Relaxed crystal structures

Ca3PbS4 (Pmmm), relaxed in r2SCAN+rVV10:
{"group": "Pmmm", "cell": {"a": 4.055, "b": 5.757, "c": 8.16}, "sites": [["Ca", "1a", 0, 0, 0], ["Ca", "2t", 0.5, 0.5, 0.2472], ["Pb", "1c", 0, 0, 0.5], ["S", "1e", 0, 0.5, 0], ["S", "1g", 0, 0.5, 0.5], ["S", "2s", 0.5, 0, 0.2378]]}

Ca3PbS4 (Pm-3m), relaxed in r2SCAN+rVV10:
{"group": "Pm-3m", "cell": {"a": 5.759}, "sites": [["Pb", "1a", 0, 0, 0], ["Ca", "3c", 0, 0.5, 0.5], ["S", "1b", 0.5, 0.5, 0.5], ["S", "3d", 0.5, 0, 0]]}
